Relaxed point defects in SrZrSe3 (Pnma)

Each is one defect in a periodic cell, named by the atoms that it adds and removes. Nearby atoms may have rearranged, and its site needn't be the most stable one. Unless it was free, the lattice is the bulk crystal's, which may come from another functional.

Se in place of one Sr atom (Se37Sr11Zr12, charge -1, atomic moments summing to 0.6 μB), loosely relaxed in r2SCAN:
60
Lattice="-7.4971 0 7.0144 0 -10.2275 7.0144 7.4971 10.2275 7.0144" pbc="T T T"
Zr -0.008 0.045 3.527
Se 0.118 -2.545 4.24
Se 2.386 0.438 4.675
Se 2.394 4.761 4.662
Se -1.43 0.568 5.718
Se -1.422 -5.579 5.779
Se -3.665 -2.551 6.302
Sr 0.659 -7.674 6.833
Zr -3.719 0.058 6.926
Zr 3.674 0.104 7.03
Zr 3.685 4.944 7.041
Zr -3.794 -5.079 7.071
Se 2.259 2.556 7.145
Sr -0.71 -2.546 7.228
Se -3.902 2.58 7.663
Se 4.414 2.541 8.222
Se 1.404 -4.588 8.28
Se -6.078 -0.512 8.303
Se 1.464 -0.637 8.352
Se 1.471 5.747 8.368
Se -2.345 -4.595 9.225
Se -2.339 -0.509 9.178
Se 5.16 5.758 9.219
Se 5.147 9.718 9.237
Se -0.08 2.559 9.728
Se -0.111 -7.651 9.801
Sr -4.452 -2.562 10.263
Sr 3.028 -2.583 10.308
Sr 3.023 7.702 10.34
Zr -0.039 0.044 10.446
Zr -0.035 5.077 10.449
Zr 7.398 5.159 10.514
Zr 0.018 -5.096 10.595
Sr -3.074 2.581 10.6
Sr -3.053 -7.65 10.719
Se 0.061 -2.523 11.223
Sr 4.39 2.551 11.303
Se 0.088 7.64 11.289
Se -5.257 -9.658 11.77
Se -5.259 -5.682 11.76
Se 2.261 0.458 11.85
Se 2.256 4.636 11.856
Se -1.448 -5.648 12.729
Se -1.515 0.563 12.672
Se -1.512 4.551 12.681
Se 6.067 0.452 12.796
Se 3.86 -2.619 13.318
Se -3.651 -2.508 13.267
Sr 0.648 2.549 13.755
Zr -3.772 -5.061 13.932
Zr 3.688 -0.128 14.056
Sr -0.705 -2.618 14.192
Sr -0.707 7.697 14.272
Se 3.606 2.54 14.689
Se 1.381 -0.541 15.34
Se 1.376 5.615 15.336
Se -2.331 -4.6 16.193
Se -2.309 -0.681 16.196
Se -0.457 2.54 16.703
Zr -0.099 -0.085 17.531

Se in place of one Zr atom (Se37Sr12Zr11, charge -2), relaxed in r2SCAN:
60
Lattice="-7.4971 0 7.0144 0 -10.2275 7.0144 7.4971 10.2275 7.0144" pbc="T T T"
Se -0.114 0.484 2.131
Zr -0.002 -4.969 3.644
Se 0.073 -2.563 4.223
Se 2.413 0.515 4.791
Se 2.269 4.498 4.852
Se -1.488 0.54 5.677
Se -1.474 -5.66 5.78
Se -3.617 -2.584 6.311
Sr 0.622 -7.765 6.57
Sr 0.677 2.404 6.739
Zr -3.597 0.059 6.923
Zr -3.754 -5.091 7.146
Zr 3.726 5.071 7.063
Sr -0.666 -2.533 7.167
Se -4.071 2.537 7.84
Se 3.581 2.534 7.806
Se -5.856 -0.939 8.174
Se 1.447 -0.52 8.3
Se 1.488 -4.409 8.411
Se 1.448 5.643 8.38
Se 5.098 9.571 9.144
Se -2.277 -0.544 9.239
Se -2.352 -4.459 9.307
Se 5.147 5.584 9.256
Se -0.272 -7.21 9.422
Se -0.134 2.58 9.741
Sr 3.107 -2.452 10.264
Sr 3.061 7.608 10.385
Sr -4.483 -2.481 10.463
Zr -0.011 0.045 10.468
Zr 0.016 5.107 10.587
Zr -0.013 -4.989 10.717
Sr -3.012 -7.689 10.773
Sr -3.05 2.542 10.759
Sr 4.45 2.588 10.761
Se 0.129 7.647 11.289
Se 0.196 -2.474 11.362
Se -5.152 -9.731 11.763
Se 2.311 0.58 11.795
Se -5.15 -5.653 11.868
Se 2.297 4.57 11.888
Se 6.009 0.438 12.673
Se -1.372 0.578 12.733
Se -1.438 -5.677 12.817
Se -1.442 4.538 12.785
Se 3.845 -2.625 13.243
Se -3.55 -2.583 13.36
Zr -3.753 0.021 13.875
Sr 0.693 2.552 13.917
Zr 3.733 -0.027 13.958
Zr -3.848 -5.12 14.155
Sr -0.678 -2.6 14.331
Sr -0.735 7.544 14.271
Se 3.632 2.519 14.788
Se 1.459 -0.594 15.317
Se 1.409 5.543 15.378
Se -2.255 -0.512 16.197
Se -2.327 -4.609 16.322
Se -0.099 2.545 16.916
Zr -0.005 0.001 17.473

Se in place of one Zr atom (Se37Sr12Zr11, charge -4), loosely relaxed in r2SCAN:
60
Lattice="-7.4971 0 7.0144 0 -10.2275 7.0144 7.4971 10.2275 7.0144" pbc="T T T"
Zr -0.06 -5.065 3.667
Se 0.081 -2.624 4.223
Se 2.28 4.642 4.809
Se 2.324 0.598 4.931
Se -3.052 -2.808 5.58
Se -1.518 -5.828 5.8
Se -1.496 0.598 5.837
Sr 0.619 2.583 6.727
Sr 0.633 -7.726 6.881
Zr -3.834 -4.841 7.039
Zr -3.702 0.137 7.02
Zr 3.663 0.067 6.993
Zr 3.725 5.13 7.04
Sr -0.579 -2.358 7.216
Se -4.978 -2.082 7.158
Sr 6.79 7.861 7.594
Se -3.953 2.666 7.845
Se 3.514 2.602 7.875
Se 1.428 -4.423 8.337
Se 1.308 5.627 8.284
Se 1.467 -0.48 8.454
Se -6.134 -0.208 8.583
Se -2.387 -4.324 9.19
Se -2.289 -0.489 9.272
Se 5.097 5.618 9.262
Se 5.009 9.78 9.337
Se -0.188 -7.522 9.806
Se -0.189 2.58 9.781
Sr 2.888 7.686 10.034
Zr -0.057 -5.129 10.445
Sr 3.039 -2.528 10.444
Sr -4.565 -2.256 10.378
Zr -0.017 0.015 10.638
Zr -0.057 5.107 10.571
Sr -3.018 -7.8 10.792
Sr -3.114 2.533 10.793
Sr 4.36 2.549 10.845
Se 0.047 7.647 11.343
Se 0.107 -2.5 11.356
Se -5.264 -9.654 11.855
Se -5.205 -5.733 11.864
Se 2.259 0.575 11.926
Se 2.208 4.578 11.865
Se -1.505 -5.569 12.716
Se -1.531 4.523 12.74
Se 6.001 0.487 12.828
Se -1.452 0.609 12.819
Se -3.652 -2.514 13.3
Se 3.884 -2.528 13.427
Zr -3.787 -5.084 14.024
Sr 0.65 2.581 13.951
Zr 3.743 0.122 14.248
Sr -0.779 -2.513 14.307
Se 3.594 2.676 14.827
Se 1.292 -0.479 15.331
Se 1.222 5.378 15.372
Se -2.375 -4.543 16.271
Se -2.369 -0.536 16.311
Se -0.254 2.503 16.904
Zr -0.086 0.011 17.614

Se in place of one Zr atom (Se37Sr12Zr11, charge -1, atomic moments summing to 0.7 μB), loosely relaxed in r2SCAN:
60
Lattice="-7.4971 0 7.0144 0 -10.2275 7.0144 7.4971 10.2275 7.0144" pbc="T T T"
Se 0.211 0.361 3.074
Zr -0.022 -4.947 3.549
Se 0.138 -2.525 4.219
Se 2.532 0.572 4.826
Se 2.272 4.49 4.81
Se -1.48 -5.594 5.729
Se -1.454 0.565 5.67
Se -3.731 -2.527 6.425
Sr 0.701 2.467 6.802
Zr 3.743 0.025 6.996
Zr -3.565 0.111 6.963
Zr 3.732 5.102 7.021
Sr -0.694 -2.565 7.163
Se -4.001 2.574 7.795
Se 3.611 2.557 7.826
Se 1.424 -4.563 8.328
Se -6.042 -0.583 8.253
Se 1.429 -0.553 8.284
Se 1.427 5.648 8.334
Se -2.3 -4.626 9.248
Se -2.259 -0.535 9.21
Se 5.145 5.635 9.222
Se 5.006 9.609 9.181
Se -0.262 -7.615 9.403
Se -0.092 2.567 9.778
Sr 3.07 -2.532 10.236
Sr -4.431 -2.51 10.332
Sr 3.035 7.634 10.397
Zr 0.034 0.044 10.54
Zr -0.001 5.132 10.545
Zr -0.002 -5.049 10.61
Sr -3.081 -7.751 10.682
Sr -3.003 2.586 10.724
Sr 4.435 2.549 10.797
Se 0.152 -2.567 11.297
Se 0.091 7.654 11.297
Se -5.166 -9.764 11.812
Se -5.133 -5.618 11.772
Se 2.297 0.523 11.809
Se 2.303 4.591 11.834
Se -1.441 -5.734 12.726
Se -1.387 0.519 12.729
Se 6.038 0.486 12.742
Se -1.446 4.553 12.753
Se 3.84 -2.608 13.212
Se -3.59 -2.577 13.319
Sr -6.794 -7.675 13.484
Sr 0.647 2.521 13.897
Zr -3.797 -5.107 14.034
Zr 3.762 -0.049 14.068
Zr 3.708 5.11 14.067
Sr -0.691 -2.568 14.283
Sr -0.759 7.662 14.295
Se 3.575 2.547 14.734
Se 1.383 -0.548 15.317
Se 1.385 5.613 15.326
Se -2.32 -4.613 16.248
Se -2.293 -0.525 16.243
Se -0.106 2.567 16.927
Zr -0.001 0.004 17.503

Se in place of one Zr atom (Se37Sr12Zr11, charge -3, atomic moments summing to 0.7 μB), relaxed in r2SCAN:
60
Lattice="-7.4971 0 7.0144 0 -10.2275 7.0144 7.4971 10.2275 7.0144" pbc="T T T"
Zr -0.085 -5.025 3.712
Se 0.062 -2.607 4.381
Se 2.274 4.631 4.837
Se 2.33 0.576 4.884
Se -2.921 -2.776 5.582
Se -1.561 -5.809 5.813
Se -1.496 0.581 5.8
Sr 0.642 2.544 6.747
Sr 0.623 -7.716 6.853
Se -4.872 -2.243 7.02
Zr 3.666 0.065 6.962
Zr -3.635 0.192 7.028
Zr -3.85 -4.858 7.073
Zr 3.706 5.15 7.059
Sr -0.559 -2.408 7.391
Sr 6.726 7.806 7.444
Se 3.542 2.607 7.836
Se -3.987 2.647 7.877
Se 1.316 5.645 8.308
Se 1.452 -4.475 8.362
Se 1.467 -0.443 8.434
Se -6.116 -0.362 8.482
Se -2.39 -4.383 9.225
Se -2.328 -0.5 9.28
Se 5.086 5.654 9.285
Se 5.035 9.77 9.295
Se -0.151 -7.59 9.802
Se -0.19 2.591 9.794
Sr 2.882 7.734 10.062
Sr 3.042 -2.516 10.418
Sr -4.586 -2.347 10.379
Zr -0.034 -5.186 10.468
Zr -0.005 0.025 10.639
Zr -0.063 5.128 10.57
Sr -3.025 -7.795 10.762
Sr -3.104 2.559 10.822
Sr 4.332 2.583 10.813
Se 0.092 -2.515 11.304
Se 0.025 7.676 11.313
Se -5.255 -9.669 11.877
Se -5.211 -5.72 11.875
Se 2.247 0.591 11.916
Se 2.202 4.63 11.888
Se -1.494 -5.618 12.733
Se 5.973 0.522 12.796
Se -1.444 0.6 12.807
Se -1.519 4.589 12.767
Se -3.643 -2.523 13.298
Se 3.807 -2.51 13.416
Zr -3.769 -5.077 14.022
Sr 0.619 2.608 13.952
Zr 3.729 0.135 14.238
Sr -0.757 -2.497 14.289
Se 3.545 2.694 14.842
Se 1.293 -0.444 15.329
Se 1.218 5.472 15.437
Se -2.375 -4.543 16.273
Se -2.371 -0.516 16.282
Se -0.248 2.548 16.925
Zr -0.104 0.042 17.6

Sr in place of one Se atom (Se35Sr13Zr12, charge +4), loosely relaxed in r2SCAN:
60
Lattice="-7.4971 0 7.0144 0 -10.2275 7.0144 7.4971 10.2275 7.0144" pbc="T T T"
Zr -0.018 -0.009 3.539
Se 0.142 -2.535 4.244
Se 2.283 0.525 4.842
Se 2.283 4.676 4.83
Se -1.464 -5.634 5.714
Se -1.552 0.615 5.767
Se -3.506 -2.76 6.019
Sr 0.865 2.597 6.685
Sr 0.507 -7.686 6.794
Zr -3.864 -0.475 6.785
Zr 3.736 5.229 7.103
Zr 3.687 0.036 7.163
Sr -0.635 -2.635 7.271
Se 3.753 2.586 7.659
Sr -2.453 2.552 7.925
Se 1.471 -4.722 8.301
Se 1.42 -0.555 8.31
Se -6.032 -0.385 8.275
Se 1.406 5.578 8.318
Se -2.474 -0.324 9.112
Se -2.353 -4.613 9.218
Se 5.198 9.725 9.21
Se 5.163 5.686 9.268
Se -0.123 -7.677 9.835
Se -0.179 2.544 9.793
Sr 2.991 7.712 10.136
Sr -4.466 -2.517 10.172
Sr 3.026 -2.609 10.384
Zr -0.034 -5.157 10.532
Zr 7.452 5.132 10.541
Sr -3.104 -7.679 10.612
Zr -0.025 -0.024 10.581
Zr -0.003 5.15 10.591
Sr 4.372 2.562 10.753
Se -0.005 -2.59 11.126
Se 0.046 7.688 11.146
Sr -2.994 2.585 11.462
Se -5.204 -9.64 11.849
Se 2.26 0.494 11.802
Se 2.235 4.545 11.831
Se -5.188 -5.722 11.881
Se 6.019 0.513 12.7
Se -1.553 -5.714 12.779
Se -1.376 0.412 12.802
Se -1.38 4.73 12.826
Se -3.463 -2.372 13.039
Se 3.868 -2.538 13.326
Zr -3.874 -4.641 13.841
Sr 0.645 2.545 13.865
Zr 3.738 -0.016 14.008
Zr 3.703 4.987 14.081
Sr -0.593 -2.541 14.246
Sr -0.645 7.719 14.207
Se 3.61 2.517 14.7
Se 1.424 -0.461 15.334
Se 1.444 5.664 15.352
Se -2.486 -4.807 16.16
Se -2.366 -0.579 16.27
Se -0.17 2.582 16.831
Zr -0.053 0.048 17.502

Sr in place of one Zr atom (Se36Sr13Zr11, charge -2), relaxed in r2SCAN:
60
Lattice="-7.4971 0 7.0144 0 -10.2275 7.0144 7.4971 10.2275 7.0144" pbc="T T T"
Zr 0.011 -5.095 3.538
Sr 0.001 -0.003 3.505
Se 0.236 -2.747 4.445
Se 2.304 4.561 4.81
Se 2.504 0.614 4.862
Se -1.468 -5.755 5.707
Se -1.515 0.688 5.898
Se -3.502 -2.583 6.201
Sr 0.678 -7.747 6.695
Sr 0.723 2.572 6.816
Zr -3.726 -5.086 7.007
Zr -3.748 -0.003 7.011
Zr 3.751 5.113 7.012
Sr -0.676 -2.484 7.33
Se -3.993 2.578 7.823
Se 3.646 2.581 7.814
Se -5.979 -0.691 8.127
Se 1.469 -4.477 8.313
Se 1.459 -0.477 8.328
Se 1.429 5.644 8.3
Se -2.342 -4.497 9.22
Se 5.199 5.662 9.214
Se 4.995 9.609 9.162
Se -2.321 -0.51 9.275
Se -0.232 -7.485 9.581
Se -0.121 2.573 9.78
Sr -4.445 -2.526 10.302
Sr 3.06 -2.533 10.257
Sr 3.027 7.626 10.3
Zr -0.005 -5.135 10.486
Zr -0.01 0.003 10.542
Zr 0.002 5.111 10.518
Sr -3.049 -7.707 10.736
Sr -3.023 2.598 10.737
Sr 4.439 2.527 10.78
Se 0.136 -2.537 11.239
Se 0.125 7.65 11.256
Se -5.174 -9.721 11.763
Se -5.15 -5.735 11.818
Se 2.296 0.547 11.816
Se 2.314 4.585 11.805
Se -1.434 -5.63 12.728
Se 6.042 0.475 12.709
Se -1.427 4.581 12.738
Se -1.372 0.562 12.77
Se 3.855 -2.584 13.222
Se -3.602 -2.561 13.296
Sr 0.7 2.575 13.833
Zr -3.769 -5.149 14.031
Zr -3.724 0.014 14.009
Zr 3.726 -0.019 14.044
Sr -0.697 -2.578 14.219
Sr -0.72 7.655 14.22
Se 3.604 2.556 14.758
Se 1.376 -0.567 15.282
Se 1.436 5.628 15.321
Se -2.311 -4.589 16.245
Se -2.294 -0.551 16.238
Se -0.133 2.535 16.813
Zr 0.012 -0.007 17.51

Sr in place of one Zr atom (Se36Sr13Zr11, charge -1, atomic moments summing to 0.6 μB), relaxed in r2SCAN:
60
Lattice="-7.4971 0 7.0144 0 -10.2275 7.0144 7.4971 10.2275 7.0144" pbc="T T T"
Zr 0.012 -5.081 3.517
Sr 0 -0.002 3.505
Se 0.222 -2.74 4.475
Se 2.309 4.563 4.807
Se 2.508 0.603 4.854
Se -1.479 -5.72 5.712
Se -1.518 0.729 5.905
Se -3.527 -2.579 6.225
Sr 0.686 -7.713 6.66
Sr 0.744 2.588 6.827
Zr -3.731 -5.121 7.017
Zr -3.748 -0.003 7.011
Zr 3.751 5.112 7.012
Sr -0.683 -2.518 7.364
Se -3.967 2.575 7.797
Se 3.661 2.58 7.81
Se -5.978 -0.731 8.12
Se 1.482 -4.512 8.31
Se 1.457 -0.498 8.313
Se 1.432 5.642 8.302
Se -2.344 -4.527 9.232
Se 5.193 5.66 9.216
Se 4.991 9.62 9.169
Se -2.329 -0.508 9.273
Se -0.218 -7.491 9.551
Se -0.117 2.565 9.779
Sr -4.441 -2.548 10.32
Sr 3.069 -2.536 10.259
Sr 3.026 7.626 10.299
Zr -0.008 -5.15 10.507
Zr -0.007 0.001 10.544
Zr 0.001 5.111 10.518
Sr -3.052 -7.683 10.718
Sr -3.023 2.599 10.738
Sr 4.431 2.531 10.779
Se 0.136 -2.55 11.213
Se 0.12 7.658 11.257
Se -5.166 -9.723 11.764
Se -5.149 -5.706 11.806
Se 2.294 0.547 11.821
Se 2.311 4.59 11.813
Se -1.424 -5.642 12.73
Se 6.043 0.494 12.725
Se -1.429 4.582 12.735
Se -1.367 0.54 12.766
Se 3.84 -2.583 13.227
Se -3.592 -2.554 13.293
Sr 0.685 2.572 13.845
Zr -3.763 -5.112 14.02
Zr -3.729 0.023 14.02
Zr 3.731 -0.028 14.033
Sr -0.682 -2.575 14.207
Sr -0.741 7.638 14.21
Se 3.595 2.55 14.76
Se 1.37 -0.543 15.285
Se 1.427 5.638 15.321
Se -2.308 -4.593 16.238
Se -2.291 -0.551 16.233
Se -0.134 2.547 16.839
Zr 0.01 -0.005 17.508

Zr in place of one Se atom (Se35Sr12Zr13, charge +2, atomic moments summing to 1.3 μB), loosely relaxed in r2SCAN:
60
Lattice="-7.4971 0 7.0144 0 -10.2275 7.0144 7.4971 10.2275 7.0144" pbc="T T T"
Zr -0.051 -0.033 3.534
Se 0.157 -2.541 4.287
Se 2.332 0.419 4.8
Se 2.313 4.696 4.798
Se -1.436 -5.633 5.729
Se -1.47 0.687 5.796
Se -3.533 -2.549 6.305
Sr 1.001 2.547 6.591
Sr 0.68 -7.664 6.847
Zr -3.893 -0.038 6.927
Zr 3.776 5.21 7.047
Sr -0.636 -2.65 7.276
Se 3.806 2.566 7.635
Zr -2.13 2.536 7.76
Se 1.417 -4.75 8.303
Se 1.447 -0.588 8.317
Se -6.093 -0.429 8.336
Se 1.451 5.643 8.308
Se -2.433 0.019 9.205
Se 5.161 5.72 9.238
Se 5.165 9.698 9.249
Se -2.348 -4.604 9.271
Se -0.065 2.55 9.648
Se -0.141 -7.697 9.849
Sr 3.077 -2.706 10.253
Sr -4.394 -2.452 10.287
Sr 3.002 7.693 10.355
Zr -0.036 -5.177 10.52
Zr 0.043 -0.009 10.54
Zr -0.011 5.117 10.508
Zr 7.432 5.134 10.526
Sr -3.129 -7.702 10.647
Sr 4.371 2.596 10.735
Se 0.031 -2.574 11.125
Se -0.037 7.665 11.087
Sr -3.028 2.554 11.251
Se -5.254 -9.669 11.797
Se -5.233 -5.733 11.771
Se 2.296 0.529 11.802
Se 2.283 4.643 11.815
Se 6.062 0.551 12.736
Se -1.445 -5.821 12.811
Se -1.352 0.429 12.779
Se -1.356 4.681 12.786
Se 3.896 -2.515 13.242
Se -3.514 -2.593 13.301
Sr 0.68 2.56 13.832
Zr -3.881 -5.115 13.888
Zr 3.736 0.021 14.04
Zr 3.707 5.133 14.05
Zr -3.744 -0.064 14.06
Sr -0.578 -2.508 14.213
Sr -0.641 7.725 14.161
Se 3.627 2.576 14.696
Se 1.458 -0.481 15.35
Se 1.447 5.708 15.366
Se -2.449 -5.164 16.203
Se -2.375 -0.549 16.262
Se -0.22 2.587 16.755
Zr -0.077 0.065 17.515

Zr in place of one Se atom (Se35Sr12Zr13, charge +4, atomic moments summing to 1.1 μB), loosely relaxed in r2SCAN:
60
Lattice="-7.4971 0 7.0144 0 -10.2275 7.0144 7.4971 10.2275 7.0144" pbc="T T T"
Zr -0.025 -0.032 3.519
Se 0.163 -2.533 4.268
Se 2.328 0.408 4.813
Se 2.301 4.733 4.813
Se -1.448 -5.605 5.721
Se -1.499 0.728 5.833
Se -3.508 -2.589 6.287
Sr 1.041 2.561 6.569
Sr 0.578 -7.668 6.835
Zr -3.914 -0.179 6.889
Zr -3.773 -5.167 7.079
Zr 3.746 -0.017 7.089
Zr 3.759 5.232 7.092
Sr -0.592 -2.714 7.258
Se 3.83 2.573 7.632
Zr -2.167 2.546 7.765
Se 1.439 -4.789 8.306
Se 1.443 -0.594 8.29
Se -6.097 -0.418 8.314
Se 1.439 5.638 8.317
Se -2.538 0.166 9.195
Se -2.538 4.924 9.195
Se 5.166 5.719 9.249
Se -2.352 -4.644 9.287
Se 5.177 9.705 9.258
Se -0.078 2.552 9.566
Se -0.118 -7.697 9.88
Sr 3.067 -2.666 10.277
Sr -4.382 -2.456 10.273
Sr 3.001 7.699 10.331
Zr -0.009 -5.18 10.524
Zr 0.065 0.018 10.541
Zr 7.448 5.139 10.523
Sr -3.123 -7.696 10.598
Zr 0.025 5.12 10.564
Sr 4.368 2.588 10.74
Se -0.03 -2.564 11.026
Se -0.054 7.657 11.061
Sr -3.019 2.569 11.344
Se -5.247 -9.64 11.825
Se -5.223 -5.759 11.814
Se 2.288 0.509 11.797
Se 2.272 4.625 11.831
Se 6.049 0.53 12.725
Se -1.46 -5.836 12.847
Se -1.348 0.41 12.753
Se -1.354 4.697 12.794
Se -3.452 -2.558 13.268
Se 3.893 -2.524 13.251
Zr -3.887 -4.972 13.871
Sr 0.661 2.547 13.865
Zr 3.758 -0.014 14.043
Sr -0.49 -2.457 14.147
Sr -0.635 7.705 14.154
Se 3.631 2.549 14.665
Se 1.478 -0.448 15.372
Se 1.466 5.708 15.373
Se -2.365 -0.543 16.259
Se -0.203 2.591 16.797
Zr -0.076 0.066 17.506

Zr in place of one Se atom (Se35Sr12Zr13, charge +6), loosely relaxed in r2SCAN:
60
Lattice="-7.4971 0 7.0144 0 -10.2275 7.0144 7.4971 10.2275 7.0144" pbc="T T T"
Zr 0.001 -0.071 3.454
Se 0.116 -2.548 4.226
Se 2.308 0.304 4.805
Se 2.257 4.872 4.81
Se -1.481 -5.593 5.713
Se -1.559 0.74 5.931
Sr 1.002 2.568 6.231
Se -3.559 -2.624 6.284
Zr -3.923 -0.252 6.814
Sr 0.474 -7.669 6.866
Zr 3.658 0.013 7.149
Zr 3.674 5.259 7.148
Sr -0.599 -2.739 7.195
Se 3.676 2.584 7.619
Zr -1.821 2.55 8.036
Se 1.449 -4.759 8.291
Se 1.392 -0.631 8.297
Se -6.099 -0.444 8.284
Se 1.377 5.696 8.334
Se -2.708 0.413 9.203
Se -2.666 4.726 9.196
Se -2.364 -4.668 9.288
Se 5.133 5.686 9.257
Se 5.168 9.717 9.283
Se 0.268 2.557 9.474
Se -0.084 -7.695 9.968
Sr 3.03 -2.569 10.339
Sr -4.43 -2.53 10.257
Sr 2.986 7.7 10.308
Zr 0.004 -5.135 10.447
Zr 7.427 5.121 10.497
Sr -3.115 -7.695 10.621
Zr 0.068 0.032 10.594
Zr 0.04 5.124 10.635
Sr 4.354 2.571 10.723
Se -0.12 -2.532 10.979
Se -0.079 7.644 11.084
Sr -3.173 2.593 11.428
Se -5.259 -9.624 11.847
Se -5.233 -5.749 11.838
Se 2.268 0.487 11.817
Se 2.252 4.601 11.844
Se -1.41 0.452 12.714
Se 6.017 0.512 12.725
Se -1.422 4.678 12.767
Se -1.544 -5.869 12.924
Se -3.451 -2.517 13.237
Se 3.878 -2.521 13.288
Zr -3.887 -4.872 13.807
Sr 0.616 2.551 13.901
Sr -0.465 -2.384 14.099
Zr 3.763 -0.035 14.076
Zr 3.726 4.995 14.113
Sr -0.659 7.667 14.173
Se 3.607 2.524 14.688
Se 1.469 -0.427 15.402
Se 1.446 5.671 15.365
Se -2.374 -0.532 16.237
Se -0.194 2.578 16.845
Zr -0.1 0.043 17.515

Zr in place of one Se atom (Se35Sr12Zr13, charge +3, atomic moments summing to 1.7 μB), loosely relaxed in r2SCAN:
60
Lattice="-7.4971 0 7.0144 0 -10.2275 7.0144 7.4971 10.2275 7.0144" pbc="T T T"
Zr -0.034 -0.033 3.53
Se 0.158 -2.538 4.276
Se 2.328 0.428 4.818
Se 2.309 4.708 4.817
Se -1.443 -5.63 5.724
Se -1.485 0.652 5.804
Se -3.521 -2.574 6.286
Sr 0.957 2.558 6.568
Sr 0.62 -7.668 6.856
Zr -3.88 -0.129 6.903
Zr 3.763 -0.024 7.069
Zr 3.771 5.23 7.07
Sr -0.612 -2.679 7.267
Se 3.783 2.573 7.618
Zr -2.156 2.539 7.77
Se 1.433 -4.764 8.307
Se 1.443 -0.586 8.296
Se -6.082 -0.425 8.326
Se 1.446 5.643 8.312
Se -2.456 0.05 9.19
Se 5.176 9.7 9.246
Se -2.351 -4.627 9.272
Se 5.167 5.721 9.252
Se -0.099 2.553 9.62
Se -0.119 -7.701 9.865
Sr 3.059 -2.684 10.266
Sr -4.39 -2.447 10.279
Sr 3.005 7.694 10.332
Zr -0.02 -5.179 10.524
Zr 0.056 -0.01 10.531
Zr 0.009 5.139 10.539
Zr 7.446 5.14 10.533
Sr -3.112 -7.698 10.619
Sr 4.369 2.586 10.733
Se -0.009 -2.579 11.084
Se -0.033 7.674 11.086
Sr -3.035 2.565 11.263
Se -5.245 -9.639 11.826
Se -5.225 -5.764 11.814
Se 2.287 0.522 11.802
Se 2.274 4.617 11.82
Se 6.057 0.549 12.731
Se -1.458 -5.775 12.824
Se -1.353 0.425 12.759
Se -1.36 4.679 12.784
Se 3.908 -2.516 13.238
Se -3.497 -2.576 13.288
Zr -3.865 -5.023 13.884
Sr 0.665 2.549 13.85
Zr 3.743 -0.003 14.036
Zr 3.714 5.089 14.068
Sr -0.548 -2.49 14.185
Sr -0.632 7.713 14.171
Se 3.627 2.56 14.675
Se 1.464 -0.475 15.36
Se 1.462 5.701 15.378
Se -2.463 -5.188 16.204
Se -2.367 -0.55 16.266
Se -0.208 2.592 16.781
Zr -0.073 0.075 17.512

Zr in place of one Se atom (Se35Sr12Zr13, charge +1, atomic moments summing to 0.6 μB), loosely relaxed in r2SCAN:
60
Lattice="-7.4971 0 7.0144 0 -10.2275 7.0144 7.4971 10.2275 7.0144" pbc="T T T"
Zr -0.048 -0.028 3.544
Se 0.147 -2.542 4.295
Se 2.33 0.431 4.81
Se 2.328 4.68 4.796
Se -1.436 -5.643 5.726
Se -1.461 0.661 5.817
Se -3.519 -2.531 6.294
Sr 0.992 2.557 6.589
Sr 0.689 -7.662 6.851
Zr -3.893 -0.027 6.946
Zr 3.799 5.204 7.032
Sr -0.629 -2.654 7.283
Se 3.802 2.574 7.61
Zr -2.123 2.563 7.75
Se 1.411 -4.754 8.304
Se 1.444 -0.578 8.314
Se -6.093 -0.436 8.337
Se 1.449 5.642 8.291
Se -2.43 0.006 9.208
Se 5.164 5.732 9.243
Se -2.352 -4.596 9.267
Se 5.158 9.692 9.269
Se -0.073 2.541 9.652
Se -0.147 -7.706 9.841
Sr 3.061 -2.695 10.258
Sr -4.413 -2.457 10.304
Sr 2.985 7.679 10.354
Zr -0.033 -5.177 10.514
Zr 0.047 -0.032 10.522
Zr -0.018 5.115 10.458
Zr 7.433 5.132 10.522
Sr -3.127 -7.709 10.656
Sr 4.373 2.592 10.729
Se 0.03 -2.597 11.142
Se -0.049 7.673 11.066
Sr -3.01 2.542 11.249
Se -5.257 -9.67 11.806
Se -5.236 -5.741 11.772
Se 2.297 0.534 11.811
Se 2.286 4.639 11.808
Se -1.448 -5.79 12.825
Se -1.344 0.426 12.779
Se 6.072 0.555 12.751
Se -1.346 4.681 12.766
Se 3.898 -2.51 13.244
Se -3.526 -2.61 13.319
Sr 0.681 2.566 13.827
Zr -3.879 -5.123 13.897
Zr 3.703 5.152 14.031
Zr -3.718 -0.083 14.055
Zr 3.733 0.027 14.05
Sr -0.647 7.731 14.149
Sr -0.592 -2.501 14.216
Se 3.628 2.583 14.691
Se 1.453 -0.486 15.349
Se 1.448 5.717 15.364
Se -2.443 -5.151 16.206
Se -2.382 -0.538 16.284
Se -0.226 2.589 16.751
Zr -0.075 0.06 17.528
